Relaxed surfaces of LaPd6Y (P4/mmm)

Miller indices refer to the conventional cell with roughly a = 5.9 Å, c = 4.2 Å. A slab's termination, or an adsorbate's site, needn't be the most stable one. Unless it was free, the lattice is the bulk crystal's, which may come from another functional.

A (201) slab (5 La, 30 Pd and 5 Y atoms), relaxed in r2SCAN:
40
Lattice="5.8735 0 0 0 10.1479 0 0 0 25.2741" pbc="T T F"
La 0 6.711 7.68
Pd 0 1.716 7.922
Y 2.937 1.68 7.862
Pd 1.514 9.274 7.917
Pd 4.359 9.274 7.917
Pd 1.475 4.188 7.955
Pd 4.399 4.188 7.955
Pd 2.937 6.753 7.959
Pd 1.512 2.523 10.224
Pd 4.361 2.523 10.224
Pd 0 5.084 10.229
La 0 10.11 10.237
Y 2.937 5.052 10.257
Pd 1.477 7.55 10.26
Pd 4.397 7.55 10.26
Pd 2.937 10.129 10.251
La 0 3.349 12.637
Pd 2.937 3.349 12.637
Pd 1.498 5.908 12.612
Pd 4.375 5.908 12.612
Pd 0 8.423 12.637
Y 2.937 8.423 12.637
Pd 1.498 0.79 12.662
Pd 4.375 0.79 12.662
Pd 0 1.614 15.045
Y 2.937 1.646 15.017
La 0 6.736 15.037
Pd 2.937 6.717 15.023
Pd 1.477 9.295 15.015
Pd 4.397 9.295 15.015
Pd 1.512 4.175 15.051
Pd 4.361 4.175 15.051
Pd 1.475 2.51 17.319
Pd 4.399 2.51 17.319
Pd 2.937 10.092 17.315
Pd 0 4.982 17.352
Y 2.937 5.018 17.412
Pd 1.514 7.572 17.357
Pd 4.359 7.572 17.357
La 0 10.135 17.594

A (100) slab (3 La, 18 Pd and 3 Y atoms), relaxed in r2SCAN with the first 12 atoms held:
24
Lattice="4.1377 0 0 0 5.8735 0 0 0 31.7585" pbc="T T F"
Pd 2.069 1.502 12.192
Pd 2.069 4.372 12.192
La 0 0 13.693
Pd 0 2.937 13.693
Pd 2.069 1.502 15.195
Pd 2.069 4.372 15.195
Pd 0 0 16.63
Y 0 2.937 16.63
Pd 2.069 1.502 18.065
Pd 2.069 4.372 18.065
La 0 0 19.567
Pd 0 2.937 19.567
La 0 0 7.868
Pd 0 2.937 8.009
Pd 2.069 1.478 9.258
Pd 2.069 4.396 9.258
Pd 0 0 10.701
Y 0 2.937 10.816
Pd 2.069 1.516 21.019
Pd 2.069 4.357 21.019
Pd 0 0 22.505
Y 0 2.937 22.557
Pd 2.069 1.42 23.743
Pd 2.069 4.454 23.743

A (101) slab (8 La, 48 Pd and 8 Y atoms), relaxed in r2SCAN:
64
Lattice="5.8735 0 0 0 14.3692 0 0 0 29.1704" pbc="T T F"
Y 2.937 12.072 8.005
Pd 0 12.269 8.117
Pd 1.531 0.053 8.781
Pd 4.343 0.053 8.781
Pd 1.498 7.119 8.884
Pd 4.376 7.119 8.884
La 0 9.468 9.242
La 0 2.522 9.339
Pd 2.937 9.596 9.522
Pd 2.937 2.381 9.642
Pd 1.516 4.753 10.331
Pd 4.358 4.753 10.331
Pd 1.505 11.919 10.372
Pd 4.368 11.919 10.372
Pd 0 0.016 11.187
Pd 0 7.182 11.235
Y 2.937 7.188 11.296
Y 2.937 14.342 11.255
Pd 1.468 9.543 12.047
Pd 4.406 9.543 12.047
Pd 1.474 2.346 12.052
Pd 4.399 2.346 12.052
La 0 4.745 12.852
Pd 2.937 4.736 12.904
La 0 11.947 12.912
Pd 2.937 11.941 12.909
Pd 1.491 0.007 13.726
Pd 4.383 0.007 13.726
Pd 1.491 7.181 13.749
Pd 4.382 7.181 13.749
Pd 0 2.369 14.583
Y 2.937 2.363 14.596
Pd 0 9.545 14.588
Y 2.937 9.552 14.574
Pd 1.491 4.733 15.421
Pd 4.382 4.733 15.421
Pd 1.491 11.907 15.444
Pd 4.383 11.907 15.444
La 0 7.17 16.319
Pd 2.937 7.179 16.266
La 0 14.337 16.258
Pd 2.937 14.343 16.261
Pd 1.468 2.372 17.123
Pd 4.406 2.372 17.123
Pd 1.474 9.569 17.119
Pd 4.399 9.569 17.119
Pd 0 4.732 17.936
Y 2.937 4.727 17.874
Y 2.937 11.942 17.915
Pd 0 11.899 17.984
Pd 1.516 7.162 18.84
Pd 4.358 7.162 18.84
Pd 1.505 14.365 18.799
Pd 4.368 14.365 18.799
Pd 2.937 9.533 19.529
Pd 2.937 2.319 19.648
La 0 9.392 19.832
La 0 2.446 19.928
Pd 1.498 4.796 20.286
Pd 4.376 4.796 20.286
Pd 1.531 11.861 20.39
Pd 4.343 11.861 20.39
Pd 0 14.015 21.053
Y 2.937 14.212 21.165

A (211) slab (10 La, 60 Pd and 10 Y atoms), relaxed in r2SCAN:
80
Lattice="10.1479 0 0 -3.3995 12.6859 0 0 0 26.728" pbc="T T F"
Pd 1.547 12.081 7.82
La 6.697 12.541 7.915
Pd -0.966 11.163 8.538
Pd 0.557 4.984 8.58
Pd 4.216 11.322 8.563
Pd 6.583 1.308 8.683
Pd 2.978 3.832 8.921
Y 8.399 3.546 9.032
Y 1.666 9.708 9.01
Pd 6.699 9.975 9.072
Pd 5.552 3.677 9.339
Pd 0.767 2.258 9.454
Pd -0.914 8.539 9.514
Pd 4.19 8.61 9.635
La 3.484 1.054 9.742
La 6.64 7.155 9.831
Pd 1.69 7.148 10.009
Pd 8.668 0.845 10.17
Pd -0.936 5.893 10.608
Pd 4.194 5.871 10.57
Pd 2.48 12.077 10.599
Pd -2.501 12.221 10.636
Pd -0.02 10.904 11.119
Y 1.615 4.522 11.202
Pd 6.886 4.642 11.33
Y 5.064 10.829 11.265
Pd 4.141 3.222 11.709
Pd 9.286 3.169 11.703
Pd 2.534 9.485 11.745
Pd 7.553 9.516 11.745
La 6.676 1.816 12.094
Pd 1.692 1.775 12.19
La -0.037 8.184 12.238
Pd 5.074 8.106 12.291
Pd 4.166 0.459 12.715
Pd 2.542 6.771 12.756
Pd 7.569 6.836 12.83
Pd 9.3 0.388 12.863
Pd -0.025 5.432 13.364
Y 5.049 5.432 13.364
Y -1.725 11.775 13.364
Pd 3.349 11.775 13.364
Pd 2.528 4.028 13.898
Pd 0.797 10.476 13.865
Pd 7.555 4.093 13.972
Pd 5.931 10.405 14.013
Pd 5.024 2.758 14.437
La -0.014 2.68 14.49
Pd -1.742 9.089 14.538
La 3.422 9.048 14.634
Pd 2.545 1.348 14.983
Pd 7.563 1.378 14.983
Pd 5.956 7.642 15.019
Pd 0.811 7.695 15.025
Pd 3.211 6.222 15.398
Y 5.033 0.035 15.463
Y -1.666 6.342 15.525
Pd 6.718 12.646 15.609
Pd 0.885 4.971 16.12
Pd -0.949 11.328 16.092
Pd 4.218 11.473 16.129
Pd 5.904 4.993 16.158
Pd 1.429 10.019 16.558
Pd 8.407 3.716 16.719
La 3.457 3.709 16.897
La 6.613 9.81 16.986
Pd 5.907 2.254 17.092
Pd 0.863 2.325 17.214
Pd -0.817 8.606 17.274
Pd 4.546 7.187 17.389
Pd 3.398 0.889 17.656
Y 8.431 1.156 17.718
Y 1.699 7.318 17.696
Pd 7.119 7.032 17.807
Pd 3.514 9.556 18.045
Pd -0.607 5.88 18.148
Pd 2.481 12.228 18.165
Pd -2.484 12.387 18.19
La 0.001 11.009 18.813
Pd 5.15 11.469 18.908
